Relaxed structures from a DFT study of Ni substituting for Al at the Σ7 (321)[-111] symmetric tilt grain boundary in CsCl-type NiAl

They can include metastable forms and reference structures, such as a clean host or a free molecule. Learned potentials proposed many of the starting structures, and made any amorphous part.

A slab (Al101Ni103, net moment 0.5 μB), relaxed in r2SCAN with the first 30 atoms held:
204
Lattice="8.267 -6.1864 0 6.6136 6.1864 0 0 0 38.38" pbc="T T F"
Al 2.469 1.008 17.353
Al 7.429 1.008 17.353
Al 12.389 1.008 17.353
Ni 3.372 -1.266 17.664
Ni 8.333 -1.266 17.664
Ni 13.293 -1.266 17.664
Al 5.861 -1.213 17.665
Al 10.822 -1.213 17.665
Al 7.515 4.973 17.665
Ni 8.164 -5.253 17.869
Ni 4.858 0.933 17.869
Ni 9.818 0.933 17.869
Al 9.157 -3.253 18.703
Ni 6.627 -3.219 18.742
Al 5.85 2.933 18.703
Al 10.81 2.933 18.703
Ni 3.32 2.967 18.742
Ni 8.281 2.967 18.742
Ni 4.914 -1.077 19.807
Ni 9.875 -1.077 19.807
Al 2.439 -1.022 19.806
Al 7.399 -1.022 19.806
Al 12.36 -1.022 19.806
Ni 6.568 5.109 19.807
Al 7.417 -4.951 20.29
Al 4.11 1.235 20.29
Al 9.071 1.235 20.29
Ni 1.628 1.28 20.394
Ni 6.588 1.28 20.394
Ni 11.548 1.28 20.394
Al 2.546 0.944 6.488
Al 7.506 0.944 6.488
Al 12.466 0.944 6.488
Ni 8.287 -5.303 6.647
Ni 4.98 0.883 6.647
Ni 9.94 0.883 6.647
Al 5.888 -1.257 7.115
Al 10.848 -1.257 7.115
Al 7.541 4.93 7.115
Ni 3.402 -1.179 7.312
Ni 8.363 -1.179 7.312
Ni 13.323 -1.179 7.312
Al 9.188 -3.422 7.821
Al 5.882 2.765 7.821
Al 10.842 2.765 7.821
Ni 6.739 -3.413 7.938
Ni 3.432 2.774 7.937
Ni 8.393 2.774 7.938
Al 4.208 0.541 8.791
Al 9.168 0.541 8.791
Al 14.128 0.541 8.791
Ni 1.719 0.553 8.776
Ni 6.679 0.553 8.776
Ni 11.64 0.554 8.776
Al 2.57 -1.677 9.488
Ni 5.059 -1.708 9.464
Al 7.531 -1.677 9.488
Ni 10.019 -1.708 9.464
Al 12.491 -1.677 9.488
Ni 6.712 4.479 9.464
Al 5.895 -3.88 10.235
Al 2.588 2.307 10.235
Al 7.548 2.307 10.235
Ni 8.39 -3.879 10.258
Ni 5.083 2.308 10.258
Ni 10.043 2.308 10.258
Al 0.907 0.08 11.031
Ni 3.384 0.081 11.032
Al 5.867 0.08 11.031
Ni 8.345 0.081 11.032
Al 10.827 0.08 11.031
Ni 13.305 0.081 11.032
Al 4.228 -2.114 11.799
Ni 6.704 -2.129 11.773
Al 9.188 -2.114 11.799
Ni 11.664 -2.129 11.773
Al 5.881 4.073 11.799
Ni 8.357 4.058 11.773
Ni 9.999 -4.316 12.544
Ni 6.692 1.871 12.544
Ni 11.652 1.871 12.544
Al 7.526 -4.33 12.554
Al 4.22 1.857 12.554
Al 9.18 1.857 12.554
Al 2.591 -0.36 13.29
Al 7.551 -0.36 13.29
Al 12.512 -0.36 13.29
Ni 5.079 -0.336 13.336
Ni 10.039 -0.336 13.336
Ni 6.732 5.85 13.336
Al 5.884 -2.557 14.078
Ni 8.364 -2.601 14.128
Al 10.844 -2.557 14.078
Ni 5.057 3.585 14.127
Al 7.538 3.629 14.078
Ni 10.018 3.585 14.127
Ni 6.634 -4.76 14.834
Ni 3.327 1.427 14.834
Ni 8.287 1.427 14.835
Al 9.156 -4.796 14.897
Al 5.849 1.391 14.897
Al 10.81 1.391 14.897
Ni 1.854 -0.791 15.54
Ni 6.814 -0.79 15.54
Ni 11.774 -0.79 15.539
Al 4.277 -0.729 15.575
Al 9.237 -0.729 15.575
Al 5.93 5.457 15.575
Ni 5.027 -3.038 16.346
Ni 9.987 -3.038 16.346
Ni 6.68 3.148 16.346
Al 7.508 -3.149 16.428
Al 4.201 3.037 16.428
Al 9.162 3.037 16.428
Al 4.007 -2.75 21.326
Ni 6.446 -2.78 21.259
Al 8.968 -2.751 21.327
Ni 11.406 -2.78 21.262
Al 5.661 3.437 21.329
Ni 8.098 3.406 21.261
Al 0.784 -0.502 21.993
Ni 3.281 -0.479 21.967
Al 5.745 -0.501 21.992
Ni 8.241 -0.478 21.969
Al 10.705 -0.502 21.992
Ni 13.2 -0.478 21.968
Ni 8.15 -4.515 22.725
Ni 4.844 1.672 22.727
Ni 9.807 1.671 22.722
Al 2.379 1.669 22.751
Al 7.34 1.67 22.754
Al 12.3 1.669 22.752
Ni 4.888 -2.285 23.54
Al 7.352 -2.287 23.515
Ni 9.85 -2.286 23.544
Al 12.313 -2.287 23.517
Ni 6.543 3.901 23.547
Al 9.005 3.898 23.517
Ni 1.587 -0.087 24.288
Al 4.057 -0.08 24.292
Ni 6.546 -0.085 24.288
Al 9.018 -0.078 24.294
Ni 11.506 -0.085 24.286
Al 13.979 -0.079 24.294
Al 8.995 -4.068 25.032
Ni 3.21 2.123 25.048
Al 5.691 2.121 25.04
Al 10.648 2.12 25.032
Ni 6.515 -4.061 25.053
Ni 8.171 2.126 25.056
Ni 3.226 -1.85 25.817
Al 5.71 -1.845 25.829
Ni 8.19 -1.849 25.814
Al 10.67 -1.845 25.833
Ni 4.885 4.341 25.817
Al 7.362 4.341 25.839
Ni 8.174 -5.823 26.605
Al 2.393 0.36 26.593
Ni 4.869 0.356 26.596
Al 7.354 0.364 26.588
Ni 9.83 0.362 26.6
Al 12.315 0.362 26.588
Ni 4.846 -3.619 27.319
Al 7.332 -3.621 27.335
Ni 9.792 -3.621 27.321
Al 4.019 2.563 27.324
Ni 6.494 2.571 27.346
Al 8.984 2.568 27.341
Al 4.061 -1.397 28.133
Ni 6.553 -1.399 28.133
Al 9.02 -1.393 28.136
Ni 11.516 -1.39 28.137
Al 5.716 4.794 28.143
Ni 8.207 4.789 28.149
Al 9.005 -5.382 28.893
Ni 3.236 0.774 28.908
Al 5.702 0.793 28.881
Ni 8.185 0.787 28.897
Al 10.658 0.806 28.882
Ni 13.144 0.78 28.904
Ni 4.813 3.005 29.538
Al 5.672 -3.171 29.576
Al 10.624 -3.172 29.567
Ni 8.14 -3.147 29.589
Al 7.306 3.029 29.613
Ni 9.813 3.036 29.576
Ni 4.904 -0.937 30.445
Ni 9.885 -0.936 30.432
Ni 6.601 5.27 30.453
Al 12.373 -0.973 30.575
Al 2.418 -0.936 30.567
Al 7.362 -0.931 30.556
Ni 1.58 1.298 31.066
Ni 6.549 1.292 31.059
Ni 11.504 1.284 31.052
Al 9.032 1.227 31.238
Al 7.375 -4.97 31.268
Al 4.098 1.273 31.255
Ni 6.456 -2.827 31.715
Ni 11.371 -2.815 31.705
Ni 5.611 3.41 31.706
Ni 8.096 3.363 31.736
Al 4.014 -2.781 31.88
Al 8.971 -2.761 31.877

A slab (Al101Ni103), relaxed in r2SCAN with the first 30 atoms held:
204
Lattice="8.267 -6.1864 0 6.6136 6.1864 0 0 0 38.38" pbc="T T F"
Al 2.469 1.008 17.353
Al 7.429 1.008 17.353
Al 12.389 1.008 17.353
Ni 3.372 -1.266 17.664
Ni 8.333 -1.266 17.664
Ni 13.293 -1.266 17.664
Al 5.861 -1.213 17.665
Al 10.822 -1.213 17.665
Al 7.515 4.973 17.665
Ni 8.164 -5.253 17.869
Ni 4.858 0.933 17.869
Ni 9.818 0.933 17.869
Al 9.157 -3.253 18.703
Ni 6.627 -3.219 18.742
Al 5.85 2.933 18.703
Al 10.81 2.933 18.703
Ni 3.32 2.967 18.742
Ni 8.281 2.967 18.742
Ni 4.914 -1.077 19.807
Ni 9.875 -1.077 19.807
Al 2.439 -1.022 19.806
Al 7.399 -1.022 19.806
Al 12.36 -1.022 19.806
Ni 6.568 5.109 19.807
Al 7.417 -4.951 20.29
Al 4.11 1.235 20.29
Al 9.071 1.235 20.29
Ni 1.628 1.28 20.394
Ni 6.588 1.28 20.394
Ni 11.548 1.28 20.394
Al 7.529 0.937 6.488
Al 12.501 0.93 6.496
Al 2.623 0.932 6.607
Ni 8.325 -5.309 6.672
Ni 5.047 0.866 6.735
Ni 9.971 0.865 6.656
Al 10.885 -1.276 7.124
Al 7.577 4.917 7.118
Al 5.921 -1.268 7.158
Ni 3.443 -1.2 7.348
Ni 8.396 -1.191 7.312
Ni 13.359 -1.184 7.316
Al 9.224 -3.426 7.841
Al 10.872 2.75 7.823
Ni 6.773 -3.426 7.941
Ni 3.495 2.783 7.939
Al 5.918 2.764 7.853
Ni 8.43 2.774 7.948
Ni 1.698 0.514 8.804
Al 9.174 0.53 8.795
Al 14.144 0.536 8.807
Ni 6.686 0.554 8.766
Ni 11.655 0.552 8.783
Ni 4.189 0.542 8.863
Ni 5.084 -1.724 9.458
Al 7.553 -1.679 9.489
Ni 10.048 -1.72 9.478
Al 12.517 -1.661 9.494
Al 2.62 -1.645 9.502
Ni 6.749 4.484 9.473
Al 5.912 -3.874 10.235
Al 2.653 2.257 10.191
Ni 5.126 2.346 10.242
Al 7.573 2.31 10.233
Ni 8.422 -3.874 10.261
Ni 10.059 2.308 10.256
Al 5.815 0.096 10.977
Ni 8.325 0.086 11.029
Al 10.822 0.081 11.034
Ni 13.297 0.095 11.048
Al 0.895 0.077 11.053
Ni 3.352 0.069 11.081
Al 4.232 -2.114 11.801
Ni 6.702 -2.112 11.764
Al 9.192 -2.109 11.795
Ni 11.66 -2.138 11.759
Al 5.883 4.075 11.796
Ni 8.365 4.055 11.775
Ni 10.01 -4.309 12.524
Al 4.226 1.861 12.547
Ni 6.693 1.868 12.528
Ni 11.654 1.871 12.543
Al 7.531 -4.32 12.552
Al 9.182 1.854 12.552
Al 2.586 -0.358 13.3
Al 7.545 -0.355 13.285
Al 12.503 -0.362 13.291
Ni 5.082 -0.33 13.326
Ni 10.032 -0.337 13.337
Ni 6.717 5.85 13.345
Al 5.885 -2.553 14.075
Ni 8.367 -2.599 14.121
Al 10.845 -2.558 14.075
Ni 5.056 3.588 14.127
Al 7.535 3.627 14.076
Ni 10.015 3.581 14.128
Ni 6.634 -4.756 14.831
Ni 3.329 1.43 14.834
Ni 8.286 1.427 14.833
Al 9.159 -4.792 14.889
Al 5.85 1.393 14.889
Al 10.81 1.389 14.895
Ni 1.854 -0.791 15.541
Ni 6.813 -0.787 15.539
Ni 11.775 -0.791 15.542
Al 4.278 -0.728 15.571
Al 9.235 -0.73 15.574
Al 5.93 5.463 15.58
Ni 5.028 -3.038 16.343
Ni 9.988 -3.038 16.346
Ni 6.681 3.149 16.345
Al 7.51 -3.148 16.425
Al 4.203 3.037 16.427
Al 9.162 3.036 16.428
Al 4.008 -2.751 21.327
Ni 6.446 -2.78 21.261
Al 8.968 -2.751 21.327
Ni 11.406 -2.78 21.26
Al 5.662 3.436 21.327
Ni 8.099 3.406 21.26
Al 0.785 -0.502 21.992
Ni 3.281 -0.479 21.967
Al 5.745 -0.503 21.992
Ni 8.241 -0.479 21.968
Al 10.705 -0.503 21.992
Ni 13.202 -0.479 21.968
Ni 8.153 -4.516 22.727
Ni 4.846 1.671 22.727
Ni 9.806 1.671 22.727
Al 2.382 1.669 22.752
Al 7.342 1.668 22.752
Al 12.302 1.668 22.752
Ni 4.891 -2.287 23.544
Al 7.354 -2.288 23.516
Ni 9.851 -2.286 23.544
Al 12.314 -2.288 23.516
Ni 6.544 3.9 23.544
Al 9.007 3.898 23.515
Ni 1.59 -0.088 24.286
Al 4.061 -0.08 24.293
Ni 6.55 -0.088 24.286
Al 9.021 -0.08 24.293
Ni 11.51 -0.088 24.286
Al 13.981 -0.08 24.293
Al 9 -4.068 25.035
Al 5.693 2.118 25.035
Al 10.653 2.118 25.035
Ni 6.523 -4.063 25.052
Ni 3.216 2.123 25.052
Ni 8.176 2.123 25.052
Ni 3.231 -1.85 25.814
Al 5.712 -1.847 25.832
Ni 8.191 -1.85 25.815
Al 10.672 -1.847 25.832
Ni 4.884 4.337 25.815
Al 7.365 4.34 25.832
Ni 8.176 -5.825 26.602
Al 2.396 0.36 26.588
Ni 4.869 0.362 26.602
Al 7.356 0.36 26.588
Ni 9.829 0.362 26.602
Al 12.316 0.36 26.588
Ni 4.846 -3.622 27.324
Al 7.336 -3.621 27.34
Ni 9.806 -3.622 27.324
Al 4.029 2.565 27.34
Ni 6.499 2.565 27.324
Al 8.99 2.565 27.34
Al 4.061 -1.402 28.136
Ni 6.554 -1.397 28.135
Al 9.021 -1.402 28.136
Ni 11.514 -1.397 28.135
Al 5.714 4.785 28.136
Ni 8.207 4.789 28.135
Al 9.004 -5.382 28.885
Ni 3.228 0.773 28.906
Al 5.697 0.804 28.884
Ni 8.188 0.773 28.906
Al 10.657 0.804 28.884
Ni 13.149 0.773 28.906
Al 5.677 -3.171 29.576
Ni 8.15 -3.157 29.598
Al 10.637 -3.171 29.576
Ni 4.843 3.03 29.598
Al 7.33 3.016 29.576
Ni 9.803 3.03 29.598
Ni 4.909 -0.94 30.438
Ni 9.87 -0.94 30.438
Ni 6.563 5.247 30.438
Al 2.399 -0.943 30.557
Al 7.359 -0.943 30.557
Al 12.319 -0.943 30.557
Ni 1.572 1.298 31.058
Ni 6.532 1.298 31.058
Ni 11.493 1.298 31.058
Al 7.365 -4.97 31.259
Al 4.058 1.216 31.259
Al 9.018 1.216 31.259
Ni 6.455 -2.831 31.722
Ni 11.415 -2.831 31.722
Ni 8.109 3.356 31.722
Al 4.021 -2.768 31.887
Al 8.981 -2.768 31.887
Al 5.675 3.419 31.887

A slab (Al101Ni103), relaxed in r2SCAN with the first 30 atoms held:
204
Lattice="8.267 -6.1864 0 6.6136 6.1864 0 0 0 38.38" pbc="T T F"
Al 2.469 1.008 17.353
Al 7.429 1.008 17.353
Al 12.389 1.008 17.353
Ni 3.372 -1.266 17.664
Ni 8.333 -1.266 17.664
Ni 13.293 -1.266 17.664
Al 5.861 -1.213 17.665
Al 10.822 -1.213 17.665
Al 7.515 4.973 17.665
Ni 8.164 -5.253 17.869
Ni 4.858 0.933 17.869
Ni 9.818 0.933 17.869
Al 9.157 -3.253 18.703
Ni 6.627 -3.219 18.742
Al 5.85 2.933 18.703
Al 10.81 2.933 18.703
Ni 3.32 2.967 18.742
Ni 8.281 2.967 18.742
Ni 4.914 -1.077 19.807
Ni 9.875 -1.077 19.807
Al 2.439 -1.022 19.806
Al 7.399 -1.022 19.806
Al 12.36 -1.022 19.806
Ni 6.568 5.109 19.807
Al 7.417 -4.951 20.29
Al 4.11 1.235 20.29
Al 9.071 1.235 20.29
Ni 1.628 1.28 20.394
Ni 6.588 1.28 20.394
Ni 11.548 1.28 20.394
Al 2.547 0.943 6.488
Al 7.507 0.943 6.488
Al 12.467 0.943 6.488
Ni 8.288 -5.304 6.647
Ni 4.981 0.883 6.647
Ni 9.941 0.883 6.647
Al 5.889 -1.258 7.114
Al 10.849 -1.258 7.114
Al 7.542 4.929 7.114
Ni 3.403 -1.179 7.312
Ni 8.364 -1.179 7.312
Ni 13.324 -1.179 7.312
Al 9.189 -3.422 7.821
Al 5.883 2.764 7.82
Al 10.843 2.764 7.821
Ni 6.74 -3.413 7.938
Ni 3.433 2.773 7.937
Ni 8.394 2.773 7.937
Al 4.209 0.54 8.791
Al 9.169 0.54 8.791
Al 14.129 0.54 8.791
Ni 1.72 0.553 8.776
Ni 6.68 0.553 8.776
Ni 11.641 0.553 8.776
Al 2.571 -1.677 9.488
Ni 5.06 -1.708 9.463
Al 7.531 -1.677 9.488
Ni 10.02 -1.708 9.464
Al 12.492 -1.677 9.488
Ni 6.713 4.478 9.463
Al 5.896 -3.88 10.235
Al 2.589 2.306 10.235
Al 7.549 2.306 10.235
Ni 8.391 -3.879 10.258
Ni 5.084 2.307 10.258
Ni 10.044 2.307 10.258
Al 0.907 0.08 11.031
Ni 3.385 0.081 11.032
Al 5.868 0.08 11.031
Ni 8.345 0.081 11.032
Al 10.828 0.08 11.031
Ni 13.305 0.081 11.032
Al 4.229 -2.114 11.799
Ni 6.705 -2.129 11.773
Al 9.189 -2.114 11.799
Ni 11.665 -2.129 11.772
Al 5.882 4.072 11.799
Ni 8.358 4.057 11.773
Ni 9.999 -4.316 12.544
Ni 6.692 1.87 12.544
Ni 11.652 1.87 12.544
Al 7.527 -4.33 12.554
Al 4.22 1.856 12.554
Al 9.18 1.856 12.554
Al 2.592 -0.36 13.29
Al 7.552 -0.36 13.29
Al 12.512 -0.36 13.29
Ni 5.08 -0.336 13.335
Ni 10.04 -0.336 13.335
Ni 6.733 5.85 13.335
Al 5.885 -2.558 14.078
Ni 8.365 -2.602 14.128
Al 10.845 -2.558 14.078
Ni 5.058 3.585 14.127
Al 7.538 3.629 14.078
Ni 10.018 3.585 14.127
Ni 6.634 -4.76 14.834
Ni 3.327 1.426 14.835
Ni 8.287 1.427 14.834
Al 9.156 -4.796 14.897
Al 5.85 1.391 14.897
Al 10.81 1.391 14.897
Ni 1.854 -0.791 15.539
Ni 6.814 -0.79 15.54
Ni 11.774 -0.791 15.539
Al 4.277 -0.73 15.575
Al 9.237 -0.729 15.575
Al 5.93 5.457 15.575
Ni 5.026 -3.038 16.346
Ni 9.987 -3.038 16.346
Ni 6.68 3.148 16.346
Al 7.508 -3.149 16.428
Al 4.202 3.037 16.428
Al 9.162 3.037 16.428
Ni 6.447 -2.779 21.261
Ni 11.407 -2.779 21.261
Al 4.009 -2.75 21.328
Al 8.969 -2.749 21.328
Al 5.663 3.437 21.328
Ni 8.102 3.406 21.261
Al 0.784 -0.502 21.992
Ni 3.281 -0.48 21.967
Al 5.745 -0.501 21.994
Ni 8.241 -0.479 21.969
Al 10.704 -0.501 21.991
Ni 13.199 -0.479 21.966
Ni 8.15 -4.513 22.724
Al 2.377 1.668 22.75
Ni 4.843 1.673 22.725
Ni 9.804 1.672 22.725
Al 7.339 1.669 22.755
Al 12.299 1.67 22.75
Ni 4.89 -2.285 23.544
Al 7.354 -2.284 23.516
Ni 9.852 -2.282 23.546
Al 12.315 -2.285 23.518
Ni 6.542 3.904 23.546
Al 9.006 3.899 23.52
Ni 1.581 -0.085 24.29
Al 4.057 -0.08 24.293
Ni 6.546 -0.088 24.295
Al 9.018 -0.077 24.298
Ni 11.504 -0.085 24.281
Al 13.976 -0.078 24.288
Ni 6.519 -4.057 25.043
Al 8.996 -4.064 25.033
Ni 3.21 2.127 25.04
Al 5.689 2.119 25.034
Al 10.648 2.119 25.035
Ni 8.169 2.126 25.056
Ni 3.232 -1.851 25.823
Al 5.712 -1.847 25.838
Ni 8.194 -1.847 25.825
Al 10.677 -1.839 25.84
Ni 4.89 4.34 25.825
Al 7.364 4.342 25.837
Ni 8.171 -5.826 26.591
Al 2.394 0.363 26.582
Ni 4.87 0.355 26.6
Al 7.354 0.362 26.595
Ni 9.828 0.359 26.613
Al 12.311 0.363 26.574
Ni 4.842 -3.624 27.325
Al 7.335 -3.611 27.331
Ni 9.805 -3.607 27.318
Al 4.024 2.562 27.317
Ni 6.493 2.572 27.325
Al 8.989 2.565 27.338
Al 4.062 -1.402 28.144
Ni 11.524 -1.395 28.144
Ni 8.209 4.793 28.135
Ni 6.557 -1.393 28.157
Al 9.02 -1.398 28.156
Al 5.699 4.8 28.169
Ni 13.154 0.81 28.842
Al 9.012 -5.368 28.859
Ni 3.233 0.782 28.882
Al 5.699 0.804 28.889
Ni 8.189 0.784 28.901
Al 10.677 0.78 28.897
Al 5.663 -3.183 29.583
Ni 8.134 -3.171 29.605
Al 10.637 -3.159 29.564
Ni 4.826 2.998 29.554
Al 7.33 3.015 29.567
Ni 9.801 3.018 29.591
Ni 6.636 5.269 30.394
Ni 4.913 -0.932 30.453
Ni 9.897 -0.938 30.463
Ni 12.413 -0.93 30.492
Al 2.423 -0.935 30.552
Al 7.366 -0.932 30.576
Ni 1.549 1.302 31.044
Ni 6.502 1.339 31.07
Ni 11.461 1.253 31.058
Al 7.29 -5.074 31.218
Al 4.027 1.264 31.244
Al 8.999 1.219 31.267
Ni 6.474 -2.871 31.712
Ni 11.392 -2.747 31.668
Ni 8.092 3.374 31.711
Al 5.608 3.578 31.78
Al 4.027 -2.795 31.87
Al 8.977 -2.776 31.879
